Relaxed surfaces of Pt4Te3I4 (P-1)

Miller indices refer to the conventional cell with roughly a = 8.7 Å, b = 8.9 Å, c = 9.2 Å, alpha = 73.6°, beta = 82.2°, gamma = 89.2°. A slab's termination, or an adsorbate's site, needn't be the most stable one. Unless it was free, the lattice is the bulk crystal's, which may come from another functional.

A (011) slab (16 I, 16 Pt and 12 Te atoms), relaxed in r2SCAN+rVV10:
44
Lattice="8.7573 0 0 -1.2842 10.6245 0 0 0 28.8249" pbc="T T F"
I -0.195 3.099 7.131
I 2.524 0.511 8.14
Pt -0.049 0.949 8.725
Te 2.85 4.187 8.852
I 3.872 8.044 8.95
Pt 0.38 4.604 9.275
Te 6.257 1.236 9.36
I 6.461 5.059 9.644
Pt 3.054 2.08 10.268
Te 7.368 9.616 10.321
Pt 3.786 5.865 10.64
Pt 4.798 9.747 10.911
Pt 6.781 2.898 11.243
Te 1.21 6.03 11.207
I 2.109 10.563 11.887
Te 3.599 3.725 12.147
Pt 0.711 0.391 12.285
I 4.718 7.574 12.605
Te 6.991 0.813 12.693
Pt 1.157 4.071 12.82
I 7.317 4.46 13.35
I 1.299 1.919 14.412
I -0.275 8.273 14.413
I 2.464 5.731 15.475
Pt -0.133 6.121 16.005
Te 2.79 9.378 16.132
I 5.063 2.617 16.22
Pt 0.313 9.8 16.54
Te 6.183 6.466 16.677
I 6.388 10.252 16.938
Te -0.186 4.161 17.618
Pt 3 7.293 17.582
Pt 4.983 0.444 17.914
Pt 5.995 4.327 18.185
Te 2.413 0.576 18.503
Pt 6.727 8.112 18.557
I 3.32 5.133 19.181
Pt 0.644 5.587 19.55
Te 3.524 8.955 19.464
I 5.909 2.148 19.874
Te 6.931 6.004 19.973
Pt 1.072 9.243 20.1
I 7.257 9.681 20.684
I 1.219 7.093 21.693

A (1-10) slab (16 I, 16 Pt and 12 Te atoms), relaxed in r2SCAN+rVV10:
44
Lattice="9.1473 0 0 5.2999 11.8591 0 0 0 27.8466" pbc="T T F"
I 2.721 5.105 7.09
I 8.461 6.612 8.1
Pt 11.043 7.162 8.602
Te 4.287 7.81 9.155
Te 9.455 3.157 9.265
Pt 2.754 3.772 9.423
I 5.326 4.338 9.87
Te 10.417 9.208 9.978
I 6.244 11.084 10.157
Pt 12.857 10.107 10.276
Pt 8.624 5.262 10.418
I 6.769 0.716 11.103
Pt 4.452 6.431 11.306
Pt 9.387 1.591 11.391
Te 2.704 2.455 11.605
I 7.723 7.366 11.83
Pt 10.306 7.949 12.208
Te 12.754 8.55 12.39
Te 8.859 3.884 12.549
Pt 2.146 4.492 13.05
I 8.951 10.878 13.36
I 4.741 5.013 13.627
I 9.361 0.585 14.219
I 10.45 6.579 14.487
Pt 2.808 1.106 14.797
Te 5.242 1.714 15.298
Te 6.647 8.907 15.457
Pt 9.095 9.508 15.639
I 11.678 10.091 16.017
Te 2.25 3.143 16.241
Pt 4.714 4.007 16.455
Pt 5.802 11.026 16.541
I 7.333 4.882 16.743
Pt 5.477 0.336 17.429
Pt 6.544 7.35 17.57
I 4.01 6.373 17.69
Te 8.984 8.249 17.868
I 8.775 1.26 17.976
Pt 2.2 1.826 18.424
Te 4.646 2.441 18.581
Te 5.966 9.647 18.692
Pt 8.359 10.295 19.244
I 10.94 10.845 19.747
I 2.232 0.493 20.757

A (101) slab (16 I, 16 Pt and 12 Te atoms), relaxed in r2SCAN+rVV10:
44
Lattice="8.9382 0 0 2.8068 11.4514 0 0 0 28.7681" pbc="T T F"
I 4.396 8.34 7.237
I 10.103 6.989 8.894
Te 10.944 10.693 8.97
Pt 4.502 10.208 9.162
Pt 3.807 6.719 9.288
I 7.133 9.877 9.426
I 5.745 2.278 9.801
Te 6.247 6.246 9.779
Pt 8.157 1.303 10.594
Pt 10.282 8.944 10.722
Te 1.685 0.52 10.984
Te 3.375 5.165 11.253
Pt 6.535 8.16 11.408
Pt 5.852 4.373 11.597
I 8.478 3.591 12.007
Te 10.563 10.846 12.354
I 9.696 7.354 12.774
Pt 4.04 10.365 12.925
Pt 3.386 6.957 13.077
Te 5.891 6.445 13.197
I 6.679 10.043 13.309
I 4.651 2.591 13.683
I 3.514 8.766 15.085
I 1.486 1.315 15.459
Te 2.275 4.913 15.571
Pt 4.779 4.4 15.691
Pt 4.126 0.993 15.843
I 7.408 4.003 15.994
Te 6.541 0.512 16.415
I 8.626 7.767 16.761
Pt 2.313 6.985 17.171
Pt 1.63 3.198 17.36
Te 4.791 6.192 17.515
Te 6.48 10.837 17.785
Pt 6.822 2.414 18.046
Pt 8.946 10.055 18.174
Te 1.918 5.112 18.989
I 2.42 9.079 18.967
I 1.033 1.48 19.342
Pt 4.358 4.638 19.48
Pt 3.664 1.15 19.606
Te 6.16 0.665 19.799
I 7 4.369 19.874
I 3.769 3.018 21.532

A (-111) slab (16 I, 16 Pt and 12 Te atoms), relaxed in r2SCAN+rVV10:
44
Lattice="10.7018 0 0 4.1233 11.766 0 0 0 25.8314" pbc="T T F"
I 5.747 2.258 7.048
Te 9.397 3.328 7.295
I 12.72 11.48 7.75
Pt 10.877 5.3 8.183
Pt 7.2 4.088 8.372
I 12.324 7.414 8.389
Pt 6.45 0.631 9.066
Pt 9.993 1.578 9.061
Te 8.681 5.814 9.455
I 5.005 5.054 9.562
Te 11.308 3.51 10.008
Te 4.538 1.384 10.534
I 4.232 11.498 10.899
Te 11.146 10.873 11.031
Pt 9.369 4.366 11.418
Pt 5.82 3.364 11.496
I 7.522 9.385 11.695
Pt 8.624 0.802 12.09
I 10.99 7.183 12.47
Pt 9.087 11.489 12.543
Te 3.806 8.175 12.554
I 7.235 5.305 12.718
I 3.113 4.551 13.113
Te 6.542 1.682 13.277
Pt 5.385 10.133 13.289
I 10.06 2.674 13.362
Pt 12.426 9.054 13.741
I 2.826 0.471 14.136
Pt 4.529 6.493 14.335
Pt 11.681 5.491 14.413
Te 14.027 10.749 14.801
I 10.24 10.124 14.933
Te 5.811 8.472 15.297
Te 9.742 6.347 15.824
I 5.344 4.802 16.27
Te 1.667 4.042 16.376
Pt 11.057 8.278 16.771
Pt 3.898 9.226 16.765
I 8.726 2.442 17.442
Pt 3.148 5.769 17.46
Pt 10.173 4.557 17.649
I 12.453 10.143 18.082
Te 11.653 6.529 18.536
I 4.601 7.598 18.783

A (011) slab (24 I, 24 Pt and 18 Te atoms), relaxed in r2SCAN+rVV10 with the first 24 atoms held:
66
Lattice="8.7573 0 0 -1.2842 10.6245 0 0 0 36.0916" pbc="T T F"
I 1.285 1.936 14.418
I -0.261 8.255 14.407
I 2.478 5.731 15.488
Pt -0.121 6.106 15.999
Te 2.8 9.386 16.128
I 5.073 2.617 16.213
Pt 0.318 9.805 16.523
Te 6.179 6.427 16.632
I 6.388 10.24 16.899
Te -0.173 4.163 17.626
Pt 3.018 7.305 17.583
Pt 4.993 0.455 17.911
Pt 6.008 4.316 18.18
Te 2.416 0.608 18.465
Pt 6.698 8.091 18.509
I 3.328 5.156 19.193
Te 3.537 8.969 19.46
Pt 0.64 5.591 19.569
I 5.927 2.154 19.878
Te 6.916 6.009 19.964
Pt 1.08 9.289 20.093
I 7.238 9.664 20.603
I 0.958 2.835 21.673
I 1.22 7.14 21.685
I -0.205 3.101 7.137
I 2.515 0.516 8.15
Pt -0.058 0.95 8.731
Te 2.838 4.192 8.858
I 3.861 8.051 8.955
Pt 0.368 4.61 9.278
Te 6.245 1.238 9.36
I 6.447 5.066 9.639
Pt 3.043 2.087 10.278
Te 7.358 9.623 10.333
Pt 3.776 5.872 10.644
Pt 4.787 9.753 10.916
Pt 6.767 2.905 11.238
Te 1.199 6.041 11.207
I 2.098 10.57 11.897
Te 3.587 3.735 12.154
Pt 0.699 0.403 12.293
I 4.707 7.581 12.61
Te 6.978 0.824 12.694
Pt 1.145 4.084 12.824
I 7.303 4.468 13.341
I 3.697 0.303 22.75
Pt 1.098 0.686 23.267
Te 4.022 3.947 23.397
I 5.009 7.814 23.482
Pt 1.543 4.368 23.799
Te 7.413 1.036 23.937
I 7.618 4.826 24.195
Pt 4.233 1.866 24.854
Te -0.24 9.355 24.885
Pt 4.929 5.642 25.175
Pt 5.94 9.523 25.448
Pt 7.957 2.684 25.814
Te 2.358 5.773 25.759
I 3.269 10.33 26.453
Te 4.755 3.533 26.732
Pt 1.875 0.161 26.813
I 5.855 7.344 27.136
Te 8.162 0.579 27.233
Pt 2.301 3.82 27.361
I -0.272 4.255 27.941
I 2.448 1.67 28.955
